Relaxed surfaces of FeTcTi2 (P4/mmm)

Miller indices refer to the conventional cell with roughly a = 3.0 Å, c = 6.1 Å. A slab's termination, or an adsorbate's site, needn't be the most stable one. Unless it was free, the lattice is the bulk crystal's, which may come from another functional.

A (110) slab (5 Fe, 5 Tc and 10 Ti atoms, net moment 4.1 μB), relaxed in r2SCAN:
20
Lattice="4.3411 0 0 0 6.0275 0 0 0 23.3822" pbc="T T F"
Fe 0 0 7.43
Ti 2.171 1.507 7.402
Tc 0 3.014 7.374
Ti 2.171 4.52 7.402
Fe 2.171 0 9.506
Ti 0 1.5 9.541
Tc 2.171 3.014 9.513
Ti 0 4.527 9.541
Fe 0 0 11.691
Ti 2.171 1.483 11.691
Tc 0 3.014 11.691
Ti 2.171 4.545 11.691
Ti 0 1.5 13.841
Ti 0 4.527 13.841
Fe 2.171 0 13.876
Tc 2.171 3.014 13.87
Fe 0 0 15.952
Ti 2.171 1.507 15.98
Tc 0 3.014 16.008
Ti 2.171 4.52 15.98

A (102) slab (5 Fe, 5 Tc and 10 Ti atoms, net moment 4.7 μB), relaxed in r2SCAN:
20
Lattice="3.0696 0 0 0 8.6036 0 0 0 23.3206" pbc="T T F"
Tc 0 2.095 7.359
Ti 1.535 4.139 7.4
Ti 1.535 8.596 7.398
Fe 0 6.323 7.465
Fe 0 4.189 9.482
Ti 1.535 6.334 9.512
Tc 0 8.536 9.485
Ti 1.535 2.072 9.557
Fe 0 2.032 11.66
Ti 1.535 4.175 11.659
Tc 0 6.334 11.66
Ti 1.535 8.493 11.661
Ti 1.535 1.992 13.763
Tc 0 4.133 13.836
Ti 1.535 6.334 13.809
Fe 0 8.479 13.838
Ti 1.535 4.073 15.923
Fe 0 6.345 15.855
Ti 1.535 8.529 15.921
Tc 0 1.97 15.962

A (001) slab (3 Fe, 3 Tc and 6 Ti atoms, net moment 3.6 μB), relaxed in r2SCAN with the first 6 atoms held:
12
Lattice="3.0696 0 0 0 3.0696 0 0 0 31.2885" pbc="T T F"
Ti 1.535 1.535 11.884
Fe 0 0 13.377
Ti 1.535 1.535 14.871
Tc 0 0 16.391
Ti 1.535 1.535 17.911
Fe 0 0 19.405
Fe 0 0 7.4
Ti 1.535 1.535 8.849
Tc 0 0 10.355
Ti 1.535 1.535 20.855
Tc 0 0 22.473
Ti 1.535 1.535 23.821

A (101) slab (8 Fe, 8 Tc and 16 Ti atoms, net moment 8 μB), relaxed in r2SCAN:
32
Lattice="3.0696 0 0 0 13.5282 0 0 0 25.6414" pbc="T T F"
Fe 0 0.032 7.525
Ti 1.535 4.565 8.195
Ti 1.535 11.414 8.175
Tc 0 2.684 8.708
Tc 0 9.451 8.7
Ti 1.535 0.649 9.439
Ti 1.535 7.478 9.39
Fe 0 5.351 10.03
Fe 0 12.092 10.082
Ti 1.535 3.355 10.847
Ti 1.535 10.103 10.844
Tc 0 8.061 11.428
Tc 0 1.307 11.468
Ti 1.535 6.014 12.108
Ti 1.535 12.769 12.13
Fe 0 3.997 12.813
Fe 0 10.723 12.828
Ti 1.535 1.951 13.511
Ti 1.535 8.706 13.533
Tc 0 6.659 14.213
Tc 0 13.413 14.174
Ti 1.535 4.617 14.798
Ti 1.535 11.366 14.795
Fe 0 2.629 15.56
Fe 0 9.369 15.612
Ti 1.535 0.543 16.202
Ti 1.535 7.242 16.252
Tc 0 5.27 16.941
Tc 0 12.036 16.933
Ti 1.535 10.155 17.446
Ti 1.535 3.306 17.466
Fe 0 1.16 18.116

A (103) slab (14 Fe, 14 Tc and 28 Ti atoms, net moment 12.5 μB), relaxed in r2SCAN:
56
Lattice="3.0696 0 0 0 22.0122 0 0 0 26.4676" pbc="T T F"
Tc 0 1.682 7.64
Ti 1.535 3.65 7.817
Ti 1.535 14.792 7.948
Fe 0 5.8 8.313
Fe 0 16.758 8.264
Ti 1.535 8.004 8.645
Ti 1.535 19.025 8.621
Tc 0 10.067 8.987
Tc 0 21.104 8.985
Ti 1.535 12.053 9.454
Ti 1.535 1.154 9.556
Fe 0 14.241 9.81
Fe 0 3.284 9.889
Ti 1.535 5.408 10.326
Ti 1.535 16.415 10.326
Tc 0 7.554 10.703
Tc 0 18.555 10.677
Ti 1.535 20.627 11.145
Ti 1.535 9.623 11.171
Fe 0 11.708 11.491
Fe 0 0.705 11.604
Ti 1.535 13.801 11.93
Ti 1.535 2.834 12.02
Tc 0 4.966 12.417
Tc 0 15.948 12.367
Ti 1.535 18.094 12.826
Ti 1.535 7.079 12.85
Fe 0 9.17 13.234
Fe 0 20.176 13.234
Ti 1.535 0.246 13.642
Ti 1.535 11.261 13.617
Tc 0 2.393 14.101
Tc 0 13.374 14.05
Ti 1.535 15.506 14.448
Ti 1.535 4.54 14.537
Fe 0 17.635 14.863
Fe 0 6.633 14.977
Ti 1.535 8.718 15.297
Ti 1.535 19.726 15.322
Tc 0 10.786 15.765
Tc 0 21.798 15.79
Ti 1.535 1.926 16.142
Ti 1.535 12.932 16.142
Fe 0 15.057 16.579
Fe 0 4.1 16.658
Ti 1.535 17.186 16.912
Ti 1.535 6.287 17.013
Tc 0 8.273 17.481
Tc 0 19.248 17.483
Ti 1.535 10.337 17.822
Ti 1.535 21.327 17.846
Fe 0 1.583 18.203
Fe 0 12.54 18.154
Ti 1.535 3.549 18.519
Ti 1.535 14.69 18.651
Tc 0 16.659 18.827

A (212) slab (9 Fe, 9 Tc and 18 Ti atoms, net moment 9.2 μB), relaxed in r2SCAN:
36
Lattice="6.8639 0 0 1.3728 6.6233 0 0 0 24.705" pbc="T T F"
Ti 7.426 5.95 7.433
Ti 3.35 2.824 7.463
Tc 5.504 4.313 7.512
Fe 1.176 1.163 7.558
Fe 5.523 1.693 8.537
Tc 2.72 5.01 8.547
Ti 3.39 0.033 8.587
Ti 7.552 3.357 8.712
Fe 2.776 2.281 9.789
Tc 6.851 5.589 9.837
Ti 0.666 0.619 9.875
Ti 4.816 3.92 9.877
Ti 4.792 1.204 11.118
Fe 6.867 2.854 11.133
Ti 2.071 4.483 11.133
Tc 4.117 6.159 11.085
Ti 2.055 1.777 12.339
Tc 6.864 0.103 12.352
Fe 4.118 3.414 12.352
Ti 6.182 5.052 12.366
Tc 4.119 0.67 13.62
Ti 6.165 2.346 13.572
Fe 1.37 3.975 13.572
Ti 3.445 5.625 13.587
Ti 3.42 2.909 14.828
Ti 7.571 6.21 14.83
Tc 1.386 1.239 14.868
Fe 5.461 4.548 14.916
Ti 7.549 3.472 15.993
Ti 3.474 0.173 16.118
Tc 5.517 1.819 16.158
Fe 2.714 5.136 16.168
Fe 7.061 5.666 17.147
Tc 2.733 2.516 17.193
Ti 4.886 4.005 17.242
Ti 0.811 0.878 17.272

A (114) slab (9 Fe, 9 Tc and 18 Ti atoms, net moment 10.2 μB), relaxed in r2SCAN:
36
Lattice="4.3411 0 0 0 10.5694 0 0 0 24.6238" pbc="T T F"
Ti 0 4.089 7.433
Tc 0 1.741 7.492
Fe 0 6.759 7.481
Ti 0 9.601 7.491
Fe 2.171 5.166 8.546
Ti 2.171 7.823 8.61
Tc 2.171 10.521 8.557
Ti 2.171 2.528 8.65
Fe 0 3.409 9.825
Ti 0 6.018 9.835
Tc 0 8.736 9.787
Ti 0 0.814 9.869
Tc 2.171 6.941 11.047
Fe 2.171 1.643 11.096
Ti 2.171 4.264 11.095
Ti 2.171 9.594 11.085
Ti 0 2.491 12.318
Tc 0 5.156 12.312
Ti 0 7.821 12.306
Fe 0 10.441 12.312
Ti 2.171 0.718 13.539
Ti 2.171 6.048 13.528
Fe 2.171 8.669 13.528
Tc 2.171 3.371 13.577
Tc 0 1.576 14.837
Ti 0 4.294 14.789
Fe 0 6.903 14.798
Ti 0 9.498 14.755
Ti 2.171 2.489 16.014
Ti 2.171 7.784 15.974
Fe 2.171 5.146 16.078
Tc 2.171 10.36 16.067
Ti 0 0.711 17.133
Fe 0 3.553 17.142
Tc 0 8.571 17.132
Ti 0 6.223 17.19

A (210) slab (8 Fe, 8 Tc and 16 Ti atoms, net moment 7.2 μB), relaxed in r2SCAN with the first 12 atoms held:
32
Lattice="6.0275 0 0 0 6.8639 0 0 0 24.9959" pbc="T T F"
Ti 1.494 3.432 10.782
Ti 4.534 3.432 10.782
Fe 0 5.491 11.468
Tc 3.014 5.491 11.468
Ti 1.494 0.686 12.155
Ti 4.534 0.686 12.155
Fe 0 2.746 12.841
Tc 3.014 2.746 12.841
Ti 1.494 4.805 13.528
Ti 4.534 4.805 13.528
Fe 0 0 14.214
Tc 3.014 0 14.214
Fe 0 6.684 7.504
Tc 3.014 6.717 7.534
Ti 1.526 2.012 8.083
Ti 4.502 2.012 8.083
Fe 0 4.142 8.645
Tc 3.014 4.117 8.634
Ti 1.51 6.172 9.449
Ti 4.517 6.172 9.449
Fe 0 1.412 10.04
Tc 3.014 1.391 10.076
Ti 1.489 2.065 14.825
Ti 4.538 2.065 14.825
Fe 0 4.116 15.609
Tc 3.014 4.133 15.624
Ti 1.482 6.244 16.227
Ti 4.545 6.244 16.227
Fe 0 1.439 16.877
Tc 3.014 1.415 16.946
Ti 1.499 3.326 17.457
Ti 4.529 3.326 17.457

A (211) slab (16 Fe, 16 Tc and 32 Ti atoms, net moment 17.5 μB), relaxed in r2SCAN:
64
Lattice="6.7641 0 0 -1.1919 12.5461 0 0 0 25.4081" pbc="T T F"
Tc 3.916 1.229 7.58
Ti 0.75 4.831 7.836
Ti 3.419 11.33 7.787
Fe 1.455 2.434 8.151
Fe 4.219 8.836 8.191
Ti 4.776 6.053 8.444
Ti 0.8 12.425 8.409
Tc 5.499 3.619 8.622
Tc 1.484 9.929 8.66
Ti 6.08 1.06 9.033
Ti 2.198 7.377 9.08
Fe 5.525 10.99 9.326
Fe 2.77 4.767 9.352
Ti 3.433 2.232 9.748
Ti -0.516 8.522 9.718
Tc 0.112 5.967 9.955
Tc 2.865 12.228 10.049
Ti 0.767 3.416 10.414
Ti 3.558 9.712 10.401
Fe 4.192 7.138 10.645
Fe 1.378 0.869 10.683
Ti 4.811 4.616 11.043
Ti 0.823 10.893 11.031
Tc 1.505 8.344 11.344
Tc 5.476 2.077 11.355
Ti 2.164 5.807 11.721
Ti 4.947 12.084 11.728
Fe 5.583 9.529 12.03
Fe 2.794 3.286 12.061
Ti 3.4 0.736 12.377
Ti -0.572 7.011 12.361
Tc 0.097 4.477 12.685
Tc 2.89 10.72 12.723
Ti 0.78 1.914 13.031
Ti 3.559 8.185 13.047
Fe 0.194 11.91 13.347
Fe 4.168 5.668 13.378
Ti 4.804 3.112 13.68
Ti 0.823 9.389 13.687
Tc 5.468 0.573 14.053
Tc 1.482 6.853 14.064
Ti 2.165 4.303 14.377
Ti 4.94 10.58 14.365
Fe 2.801 1.781 14.726
Fe 5.559 8.058 14.763
Ti 6.193 5.484 15.007
Ti 2.22 11.781 14.994
Tc 0.122 2.968 15.359
Tc 2.875 9.229 15.453
Ti 0.746 0.418 15.66
Ti 3.503 6.674 15.69
Fe 4.226 4.206 16.082
Fe 0.217 10.429 16.056
Ti 0.789 7.819 16.328
Ti 4.863 1.59 16.375
Tc 1.503 5.267 16.748
Tc 4.253 11.577 16.786
Ti 2.187 2.771 16.999
Ti 4.975 9.143 16.964
Fe 5.532 6.36 17.217
Fe 2.724 0.216 17.257
Ti 6.332 3.867 17.621
Ti 2.237 10.366 17.572
Tc 0.263 1.421 17.828

A (111) slab (12 Fe, 12 Tc and 24 Ti atoms, net moment 13.8 μB), relaxed in r2SCAN:
48
Lattice="6.7641 0 0 -2.7861 8.2231 0 0 0 26.9531" pbc="T T F"
Fe 0.054 0.006 7.636
Ti 0.652 2.599 8.02
Ti -0.708 6.54 8.016
Tc 2.655 0.916 8.377
Tc 1.39 5.042 8.435
Ti 3.394 3.401 8.861
Ti 1.897 7.559 8.947
Fe 5.368 1.778 9.384
Fe 3.953 5.969 9.373
Ti -0.784 4.31 9.932
Ti 0.625 0.216 9.956
Tc 1.296 2.74 10.387
Tc -0.108 6.829 10.396
Ti 3.34 1.148 10.921
Ti 1.957 5.235 10.914
Fe 3.97 3.631 11.392
Fe 2.567 7.752 11.444
Ti 5.992 2.037 11.985
Ti 4.598 6.134 11.98
Tc -0.101 4.546 12.442
Tc 1.298 0.443 12.456
Ti 1.968 2.961 12.967
Ti 0.569 7.067 12.97
Fe 3.98 1.346 13.473
Fe 2.583 5.461 13.48
Ti 4.595 3.846 13.987
Ti 3.208 7.963 13.983
Tc -0.1 2.261 14.511
Tc -1.499 6.364 14.497
Ti 1.965 0.673 14.973
Ti 0.571 4.77 14.968
Fe 1.21 7.279 15.509
Fe 2.593 3.176 15.561
Ti 4.606 1.572 16.04
Ti 3.223 5.659 16.032
Tc 5.267 4.068 16.566
Tc 3.885 8.201 16.557
Ti 0.583 2.497 17.021
Ti -0.826 6.591 16.998
Fe 2.61 0.838 17.58
Fe 1.195 5.029 17.569
Ti 1.88 7.471 18.006
Ti 3.169 3.406 18.092
Tc 5.173 1.765 18.518
Tc 3.908 5.891 18.576
Ti 0.507 0.268 18.937
Ti -0.853 4.208 18.933
Fe -0.255 6.801 19.317

A (113) slab (14 Fe, 14 Tc and 28 Ti atoms, net moment 14.6 μB), relaxed in r2SCAN:
56
Lattice="4.3411 0 0 0 17.7463 0 0 0 25.0212" pbc="T T F"
Fe 0 17.481 7.6
Ti 0 14.871 7.832
Ti 2.171 6.14 7.943
Tc 2.171 3.802 8.204
Tc 0 12.559 8.213
Ti 2.171 1.039 8.517
Ti 0 9.777 8.565
Fe 2.171 16.151 8.738
Fe 0 7.141 9.001
Ti 0 4.643 9.255
Ti 2.171 13.5 9.251
Tc 0 2.062 9.471
Tc 2.171 10.922 9.503
Ti 2.171 8.273 9.934
Ti 0 17.153 9.955
Fe 2.171 5.66 10.332
Fe 0 14.54 10.285
Ti 2.171 3.11 10.688
Ti 0 11.961 10.671
Tc 2.171 0.476 10.997
Tc 0 9.342 10.991
Ti 0 6.682 11.423
Ti 2.171 15.569 11.418
Fe 0 4.08 11.782
Fe 2.171 12.967 11.772
Ti 0 1.507 12.141
Ti 2.171 10.376 12.117
Tc 2.171 7.735 12.511
Tc 0 16.608 12.511
Ti 2.171 5.093 12.905
Ti 0 13.962 12.88
Fe 2.171 2.502 13.249
Fe 0 11.39 13.239
Ti 0 8.787 13.598
Ti 2.171 17.647 13.603
Tc 0 6.127 14.03
Tc 2.171 14.993 14.024
Ti 0 3.508 14.35
Ti 2.171 12.36 14.333
Fe 0 0.929 14.736
Fe 2.171 9.809 14.69
Ti 2.171 7.197 15.088
Ti 0 16.062 15.066
Tc 2.171 4.547 15.519
Tc 0 13.407 15.551
Ti 2.171 1.969 15.77
Ti 0 10.826 15.766
Fe 0 8.328 16.02
Fe 2.171 17.064 16.283
Ti 0 5.692 16.456
Ti 2.171 14.43 16.504
Tc 0 2.91 16.808
Tc 2.171 11.667 16.817
Ti 2.171 9.329 17.078
Ti 0 0.598 17.189
Fe 0 15.735 17.421

A (112) slab (12 Fe, 12 Tc and 24 Ti atoms, net moment 13.9 μB), relaxed in r2SCAN:
48
Lattice="7.428 0 0 0 8.6822 0 0 0 25.2678" pbc="T T F"
Tc 2.809 0 7.659
Fe 5.962 2.055 7.664
Ti 3.505 2.337 8.299
Ti 7.335 4.329 8.328
Ti 3.617 6.435 8.318
Ti 0.028 8.628 8.302
Fe 4.891 0.089 9.032
Tc 1.122 2.161 9.078
Tc 1.196 6.507 9.105
Fe 4.879 4.297 9.205
Ti 2.446 0.012 10.043
Ti 6.067 2.187 10.043
Ti 2.375 4.358 10.031
Ti 6.085 6.495 9.976
Tc 7.337 4.349 10.84
Fe 3.635 6.503 10.828
Tc 7.33 8.67 10.824
Fe 3.588 2.196 10.867
Ti 1.144 2.173 11.768
Ti 4.818 4.356 11.759
Ti 1.145 6.525 11.757
Ti 4.823 8.679 11.766
Fe 2.354 0.004 12.634
Tc 6.068 2.165 12.634
Fe 2.354 4.351 12.634
Tc 6.068 6.52 12.634
Ti 3.564 2.173 13.499
Ti 7.318 4.356 13.509
Ti 3.562 6.525 13.511
Ti 7.313 8.679 13.501
Fe 1.12 2.196 14.401
Tc 4.799 4.349 14.428
Fe 1.073 6.503 14.439
Tc 4.806 8.67 14.444
Ti 2.261 0.012 15.225
Ti 6.069 2.187 15.225
Ti 2.333 4.358 15.237
Ti 6.051 6.495 15.291
Fe 7.257 4.297 16.063
Fe 7.245 0.089 16.236
Tc 3.586 2.161 16.189
Tc 3.512 6.507 16.163
Ti 4.801 4.329 16.94
Ti 1.091 6.435 16.95
Ti 1.203 2.337 16.969
Ti 4.68 8.628 16.966
Tc 1.899 0 17.609
Fe 6.174 2.055 17.604

A (201) slab (16 Fe, 16 Tc and 32 Ti atoms, net moment 16.5 μB), relaxed in r2SCAN:
64
Lattice="3.0696 0 0 0 24.8793 0 0 0 26.5988" pbc="T T F"
Fe 0 0.291 7.486
Ti 1.535 7.509 7.833
Ti 1.535 20.097 7.87
Tc 0 3.091 8.161
Tc 0 15.641 8.27
Ti 1.535 23.164 8.492
Ti 1.535 10.591 8.618
Fe 0 18.258 8.809
Fe 0 5.801 8.852
Ti 1.535 13.663 9.193
Ti 1.535 1.165 9.271
Tc 0 8.741 9.497
Tc 0 21.21 9.493
Ti 1.535 4.042 9.969
Ti 1.535 16.492 10.026
Fe 0 11.684 10.233
Fe 0 24.122 10.28
Ti 1.535 6.912 10.753
Ti 1.535 19.366 10.752
Tc 0 14.591 11.046
Tc 0 2.189 11.084
Ti 1.535 9.867 11.457
Ti 1.535 22.316 11.452
Fe 0 5.088 11.83
Fe 0 17.541 11.864
Ti 1.535 0.299 12.204
Ti 1.535 12.727 12.172
Tc 0 8.018 12.543
Tc 0 20.473 12.55
Ti 1.535 3.261 12.922
Ti 1.535 15.692 12.934
Fe 0 10.927 13.29
Fe 0 23.362 13.309
Ti 1.535 6.149 13.677
Ti 1.535 18.597 13.665
Tc 0 13.816 14.049
Tc 0 1.392 14.056
Ti 1.535 9.11 14.395
Ti 1.535 21.562 14.427
Fe 0 16.748 14.735
Fe 0 4.322 14.768
Ti 1.535 11.973 15.147
Ti 1.535 24.422 15.142
Tc 0 7.221 15.515
Tc 0 19.698 15.553
Ti 1.535 2.498 15.846
Ti 1.535 14.923 15.847
Fe 0 10.167 16.319
Fe 0 22.605 16.366
Ti 1.535 5.367 16.63
Ti 1.535 17.797 16.573
Tc 0 0.669 17.101
Tc 0 13.079 17.105
Ti 1.535 8.245 17.328
Ti 1.535 20.626 17.406
Fe 0 3.609 17.747
Fe 0 16.031 17.79
Ti 1.535 23.698 17.98
Ti 1.535 11.125 18.107
Tc 0 18.648 18.329
Tc 0 6.319 18.437
Ti 1.535 14.192 18.729
Ti 1.535 1.9 18.766
Fe 0 9.119 19.112
